Relaxed structures: Fe6Ga2N

In Fe6Ga2N, one Fe atom in 24 (12-fold site) was replaced by V, Cr or Mn. All runs used one cell of 36 atoms, in which the atoms and the lattice relaxed.

Fe6Ga2N (P4/mmm), spin-polarized, relaxed in r2SCAN:
{"group": "P4/mmm", "cell": {"a": 3.76, "c": 7.433}, "sites": [["Fe", "2e", 0, 0.5, 0.5], ["Fe", "2f", 0, 0.5, 0], ["Fe", "2g", 0, 0, 0.272], ["Ga", "2h", 0.5, 0.5, 0.2609], ["N", "1a", 0, 0, 0]]}

Fe6Ga2N (P4/mmm), spin-polarized, relaxed in PBEsol:
{"group": "P4/mmm", "cell": {"a": 3.693, "c": 7.065}, "sites": [["Fe", "2e", 0, 0.5, 0.5], ["Fe", "2f", 0, 0.5, 0], ["Fe", "2g", 0, 0, 0.2661], ["Ga", "2h", 0.5, 0.5, 0.2535], ["N", "1a", 0, 0, 0]]}

V substituting for Fe (12-fold site) in Fe6Ga2N (P4/mmm), 1 in 24, spin-polarized, relaxed in r2SCAN (doubtful):
{"group": "Immm", "cell": {"a": 7.524, "b": 7.538, "c": 14.824}, "sites": [["Fe", "2a", 0, 0, 0], ["Fe", "2c", 0, 0, 0.5], ["Fe", "2d", 0, 0.5, 0], ["Fe", "4i", 0, 0, 0.2501], ["Fe", "4j", 0, 0.5, 0.2506], ["Fe", "8k", 0.25, 0.25, 0.25], ["Fe", "8m", 0.2471, 0, 0.1145], ["Fe", "8m", 0.2486, 0.5, 0.1134], ["Fe", "8n", 0.2498, 0.2502, 0.5], ["Ga", "8l", 0, 0.2462, 0.3777], ["Ga", "8l", 0, 0.2501, 0.1199], ["N", "8m", 0.2499, 0, 0.2504], ["V", "2b", 0, 0.5, 0.5]]}

V substituting for Fe (12-fold site) in Fe6Ga2N (P4/mmm), 1 in 24, spin-polarized, relaxed in PBEsol (doubtful):
{"group": "Immm", "cell": {"a": 7.389, "b": 7.417, "c": 14.08}, "sites": [["Fe", "2b", 0, 0.5, 0.5], ["Fe", "2c", 0, 0, 0.5], ["Fe", "2d", 0, 0.5, 0], ["Fe", "4i", 0, 0, 0.2479], ["Fe", "4j", 0, 0.5, 0.25], ["Fe", "8k", 0.25, 0.25, 0.25], ["Fe", "8m", 0.2473, 0, 0.1157], ["Fe", "8m", 0.2478, 0, 0.3827], ["Fe", "8n", 0.2484, 0.2532, 0], ["Ga", "8l", 0, 0.2506, 0.3765], ["Ga", "8l", 0, 0.2563, 0.1263], ["N", "8m", 0.2495, 0, 0.2489], ["V", "2a", 0, 0, 0]]}

Cr substituting for Fe (12-fold site) in Fe6Ga2N (P4/mmm), 1 in 24, spin-polarized, relaxed in r2SCAN (doubtful):
{"group": "Immm", "cell": {"a": 7.535, "b": 7.553, "c": 14.809}, "sites": [["Cr", "2a", 0, 0, 0], ["Fe", "2b", 0, 0.5, 0.5], ["Fe", "2c", 0, 0, 0.5], ["Fe", "2d", 0, 0.5, 0], ["Fe", "4i", 0, 0, 0.2497], ["Fe", "4j", 0, 0.5, 0.2504], ["Fe", "8k", 0.25, 0.25, 0.25], ["Fe", "8l", 0, 0.2503, 0.3874], ["Fe", "8l", 0, 0.2561, 0.1155], ["Fe", "8n", 0.2498, 0.2506, 0], ["Ga", "8m", 0.2481, 0.5, 0.3781], ["Ga", "8m", 0.2492, 0, 0.3799], ["N", "8l", 0, 0.2505, 0.2516]]}

Cr substituting for Fe (12-fold site) in Fe6Ga2N (P4/mmm), 1 in 24, spin-polarized, relaxed in PBEsol:
{"group": "Immm", "cell": {"a": 7.402, "b": 7.406, "c": 14.038}, "sites": [["Cr", "2a", 0, 0, 0], ["Fe", "2b", 0, 0.5, 0.5], ["Fe", "2c", 0, 0, 0.5], ["Fe", "2d", 0, 0.5, 0], ["Fe", "4i", 0, 0, 0.2475], ["Fe", "4j", 0, 0.5, 0.2488], ["Fe", "8k", 0.25, 0.25, 0.25], ["Fe", "8m", 0.2487, 0, 0.3834], ["Fe", "8m", 0.2497, 0, 0.1159], ["Fe", "8n", 0.2496, 0.2494, 0.5], ["Ga", "8l", 0, 0.2501, 0.376], ["Ga", "8l", 0, 0.2516, 0.1239], ["N", "8m", 0.2499, 0, 0.2493]]}

Mn substituting for Fe (12-fold site) in Fe6Ga2N (P4/mmm), 1 in 24, spin-polarized, relaxed in r2SCAN:
{"group": "Immm", "cell": {"a": 7.505, "b": 7.558, "c": 14.895}, "sites": [["Fe", "2a", 0, 0, 0], ["Fe", "2b", 0, 0.5, 0.5], ["Fe", "2c", 0, 0, 0.5], ["Fe", "4i", 0, 0, 0.2534], ["Fe", "4j", 0, 0.5, 0.2485], ["Fe", "8k", 0.25, 0.25, 0.25], ["Fe", "8l", 0, 0.2401, 0.1159], ["Fe", "8l", 0, 0.25, 0.3865], ["Fe", "8n", 0.2496, 0.253, 0.5], ["Ga", "8m", 0.2481, 0.5, 0.1191], ["Ga", "8m", 0.2482, 0.5, 0.3799], ["Mn", "2d", 0, 0.5, 0], ["N", "8l", 0, 0.2498, 0.2513]]}

Mn substituting for Fe (12-fold site) in Fe6Ga2N (P4/mmm), 1 in 24, spin-polarized, relaxed in PBEsol:
{"group": "Immm", "cell": {"a": 7.386, "b": 7.393, "c": 14.141}, "sites": [["Fe", "2b", 0, 0.5, 0.5], ["Fe", "2c", 0, 0, 0.5], ["Fe", "2d", 0, 0.5, 0], ["Fe", "4i", 0, 0, 0.2483], ["Fe", "4j", 0, 0.5, 0.2508], ["Fe", "8k", 0.25, 0.25, 0.25], ["Fe", "8l", 0, 0.2494, 0.3828], ["Fe", "8l", 0, 0.2523, 0.1176], ["Fe", "8n", 0.2495, 0.2484, 0.5], ["Ga", "8m", 0.2499, 0, 0.3766], ["Ga", "8m", 0.2499, 0, 0.1228], ["Mn", "2a", 0, 0, 0], ["N", "8l", 0, 0.2501, 0.2499]]}
